Relaxed structures from a DFT study of these cases:
- solid Al(C12H22N3)(Me)2 (C12H22N3 has SMILES CN(C)Cc1ccc(CNC(C)(C)C)[n-]1); molecular crystal, 4 formula units per primitive cell
- gaseous Al(C12H22N3)(Me)2 (C12H22N3 has SMILES CN(C)Cc1ccc(CNC(C)(C)C)[n-]1); 4 formula units per primitive cell

They can include metastable forms, forms that only their symmetry keeps from distorting, and reference structures, such as a clean host or a free molecule. Many lattices were held, and may come from another functional.

The crystal (AlC14H28N3), relaxed in rev-vdW-DF2 with the lattice free:
{"group": "P2_1/c", "cell": {"a": 11.342, "b": 11.022, "c": 12.731, "beta": 99.11}, "sites": [["Al", "4e", 0.2708, 0.1218, 0.039], ["C", "4e", 0.0243, 0.7251, 0.8659], ["C", "4e", 0.0454, 0.6485, 0.3505], ["C", "4e", 0.0527, 0.0874, 0.122], ["C", "4e", 0.0849, 0.216, 0.5985], ["C", "4e", 0.092, 0.5423, 0.6282], ["C", "4e", 0.1545, 0.1459, 0.3881], ["C", "4e", 0.163, 0.113, 0.5764], ["C", "4e", 0.2166, 0.7238, 0.1287], ["C", "4e", 0.277, 0.0897, 0.886], ["C", "4e", 0.2843, 0.6559, 0.6264], ["C", "4e", 0.3363, 0.072, 0.4914], ["C", "4e", 0.3403, 0.6203, 0.7395], ["C", "4e", 0.3813, 0.6714, 0.5563], ["C", "4e", 0.4206, 0.1592, 0.137], ["H", "4e", 0.0211, 0.6043, 0.5908], ["H", "4e", 0.0782, 0.2076, 0.3878], ["H", "4e", 0.0825, 0.6499, 0.853], ["H", "4e", 0.1105, 0.0291, 0.5541], ["H", "4e", 0.1144, 0.57, 0.712], ["H", "4e", 0.1188, 0.0529, 0.3708], ["H", "4e", 0.1203, 0.608, 0.3193], ["H", "4e", 0.1458, 0.7294, 0.1784], ["H", "4e", 0.1697, 0.5857, 0.5002], ["H", "4e", 0.175, 0.6967, 0.0479], ["H", "4e", 0.1887, 0.0957, 0.8351], ["H", "4e", 0.204, 0.1736, 0.3245], ["H", "4e", 0.2281, 0.0916, 0.6483], ["H", "4e", 0.2738, 0.6173, 0.7938], ["H", "4e", 0.2792, 0.652, 0.1622], ["H", "4e", 0.3105, 0.5236, 0.9719], ["H", "4e", 0.3137, 0.5011, 0.3731], ["H", "4e", 0.3353, 0.1561, 0.8541], ["H", "4e", 0.3417, 0.696, 0.4742], ["H", "4e", 0.3846, 0.5314, 0.7413], ["H", "4e", 0.3885, 0.1052, 0.4312], ["H", "4e", 0.3932, 0.0739, 0.5699], ["H", "4e", 0.4026, 0.1877, 0.2163], ["H", "4e", 0.4072, 0.6889, 0.7708], ["H", "4e", 0.4347, 0.5885, 0.5533], ["H", "4e", 0.4424, 0.7449, 0.5883], ["H", "4e", 0.4653, 0.236, 0.1041], ["H", "4e", 0.487, 0.0853, 0.1495], ["N", "4e", 0.1307, 0.1697, 0.0909], ["N", "4e", 0.2016, 0.5563, 0.5768], ["N", "4e", 0.232, 0.1502, 0.4922]]}

A free molecule (1 Al, 14 C, 28 H and 3 N atoms), relaxed in rev-vdW-DF2:
46
pbc="F F F"
H 3.328 -0.945 -3.283
H 3.384 -2.628 -1.134
H -0.029 3.577 -3.385
H -0.833 3.683 -1.785
H -1.341 2.429 -2.951
H 2.158 3.336 -2.327
H 2.389 2.097 -1.05
H 1.362 3.527 -0.728
H 1.625 1.503 -3.722
H 0.039 0.708 -3.519
H -2.347 -1.868 0.455
H -2.812 -2.864 1.861
H -1.461 -3.369 0.831
H 0.119 -3.45 2.833
H -1.224 -3.002 3.904
H 0.27 -2.034 3.911
H -2.615 -0.983 3.474
H -2.259 0.117 2.117
H -1.157 0.035 3.518
H 1.824 -2.277 1.507
H 0.5 -2.943 0.544
H -2.289 -0.107 -1.708
H -2.586 1.548 -1.139
H -2.894 0.186 -0.072
H 1.205 2.079 1.458
H -0.415 1.852 2.14
H -0.149 3.072 0.902
H 0.577 -0.429 1.988
C 2.649 -0.938 -2.433
C 2.679 -1.818 -1.307
C 1.58 -0.077 -2.232
C 1.627 -1.442 -0.48
N 0.491 2.054 -1.975
N 0.965 -0.384 -1.043
C -0.48 2.988 -2.561
C 1.668 2.8 -1.49
C 0.944 1.045 -2.978
C -1.959 -2.493 1.272
C -0.424 -2.598 3.265
C -1.809 -0.559 2.857
C 1.042 -2.011 0.774
C -1.024 -1.688 2.181
C -2.192 0.562 -0.834
C 0.131 2.046 1.202
N 0.057 -1.046 1.351
Al -0.315 0.71 -0.208

A free molecule (1 Al, 14 C, 28 H and 3 N atoms), relaxed in rev-vdW-DF2:
46
pbc="F F F"
H 3.298 -0.937 -3.314
H 3.378 -2.622 -1.168
H -0.075 3.576 -3.379
H -0.857 3.681 -1.769
H -1.377 2.424 -2.927
H 1.35 3.528 -0.737
H 2.124 3.346 -2.347
H 2.379 2.103 -1.078
H 1.587 1.509 -3.735
H 0.004 0.711 -3.519
H -2.789 -2.876 1.881
H -1.44 -3.389 0.855
H -2.327 -1.893 0.466
H 0.156 -3.448 2.841
H -1.186 -3.005 3.917
H 0.302 -2.028 3.914
H -2.592 -0.994 3.484
H -2.244 0.104 2.122
H -1.138 0.031 3.521
H 1.844 -2.275 1.487
H 0.512 -2.947 0.539
H -2.298 -0.015 -1.738
H -2.613 1.583 -1.033
H -2.886 0.133 -0.078
H -0.13 3.069 0.914
H 1.227 2.069 1.451
H -0.387 1.843 2.148
H 0.594 -0.432 1.982
C 2.626 -0.932 -2.458
C 2.668 -1.814 -1.333
C 1.557 -0.075 -2.247
C 1.622 -1.441 -0.498
N 0.468 2.055 -1.976
N 0.953 -0.385 -1.054
C -0.513 2.986 -2.55
C 1.649 2.805 -1.505
C 0.913 1.049 -2.986
C -1.938 -2.51 1.288
C -0.392 -2.598 3.273
C -1.789 -0.568 2.863
C 1.052 -2.013 0.763
C -1.002 -1.696 2.188
C -2.2 0.583 -0.814
C 0.15 2.041 1.205
N 0.07 -1.051 1.35
Al -0.315 0.715 -0.207
